Relaxed crystal structures

V(PO4)F (C2/c), relaxed in r2SCAN+U:
{"group": "C2/c", "cell": {"a": 7.174, "b": 7.159, "c": 7.374, "beta": 121.13}, "sites": [["V", "4a", 0, 0, 0], ["P", "4e", 0, 0.3725, 0.25], ["F", "4e", 0, 0.9163, 0.25], ["O", "8f", -0.0054, 0.2569, 0.074], ["O", "8f", 0.2007, 0.5025, 0.3463]]}

Li2TiVO4 (Imma), relaxed in r2SCAN+U:
{"group": "Imma", "cell": {"a": 5.917, "b": 5.934, "c": 8.274}, "sites": [["Li", "4a", 0, 0, 0], ["Li", "4c", 0.25, 0.25, 0.25], ["Ti", "4b", 0, 0, 0.5], ["V", "4d", 0.25, 0.25, 0.75], ["O", "8h", 0, 0.0029, 0.7383], ["O", "8i", 0.2298, 0.25, 0.4995]]}

Fe2VO4F2 (P42/mnm), relaxed in r2SCAN+U:
{"group": "P4_2/mnm", "cell": {"a": 4.564, "c": 9.123}, "sites": [["V", "2a", 0, 0, 0], ["Fe", "4e", 0, 0, 0.3142], ["F", "4f", 0.3035, 0.3035, 0], ["O", "8j", 0.3041, 0.3041, 0.3448]]}

Fe2VO4F2 (P21), relaxed in r2SCAN+U:
{"group": "P2_1", "cell": {"a": 4.594, "b": 4.59, "c": 9.102, "beta": 90.01}, "sites": [["V", "2a", 0.7915, 0.03, 0.7612], ["Fe", "2a", 0.7456, 0.9944, 0.0712], ["Fe", "2a", 0.7905, 0.0175, 0.4194], ["O", "2a", 0.0511, 0.3061, 0.7481], ["O", "2a", 0.0479, 0.3081, 0.0922], ["O", "2a", 0.4445, 0.6956, 0.0904], ["O", "2a", 0.0619, 0.3227, 0.4126], ["F", "2a", 0.458, 0.7174, 0.7408], ["F", "2a", 0.4467, 0.7187, 0.4136]]}

Fe2VO5F (Pmn21), relaxed in r2SCAN+U:
{"group": "Pmn2_1", "cell": {"a": 8.865, "b": 4.596, "c": 4.585}, "sites": [["Fe", "4b", 0.1781, 0.2407, 0], ["V", "2a", 0, 0.7, 0.4627], ["O", "2a", 0, 0.4446, 0.1949], ["O", "4b", 0.1529, 0.5545, 0.6887], ["O", "4b", 0.1533, 0.9404, 0.3029], ["F", "2a", 0, 0.0469, 0.7947]]}

MnFeVO6 (P21), relaxed in r2SCAN+U:
{"group": "P2_1", "cell": {"a": 4.494, "b": 4.49, "c": 8.744, "beta": 89.73}, "sites": [["V", "2a", 0.7862, 0.02, 0.7534], ["Fe", "2a", 0.7246, 0.0255, 0.0892], ["Mn", "2a", 0.734, 0.0263, 0.4209], ["O", "2a", 0.0513, 0.3199, 0.7395], ["O", "2a", 0.4548, 0.7227, 0.7359], ["O", "2a", 0.0541, 0.3255, 0.0968], ["O", "2a", 0.4431, 0.7063, 0.096], ["O", "2a", 0.055, 0.3315, 0.4163], ["O", "2a", 0.447, 0.7236, 0.4181]]}
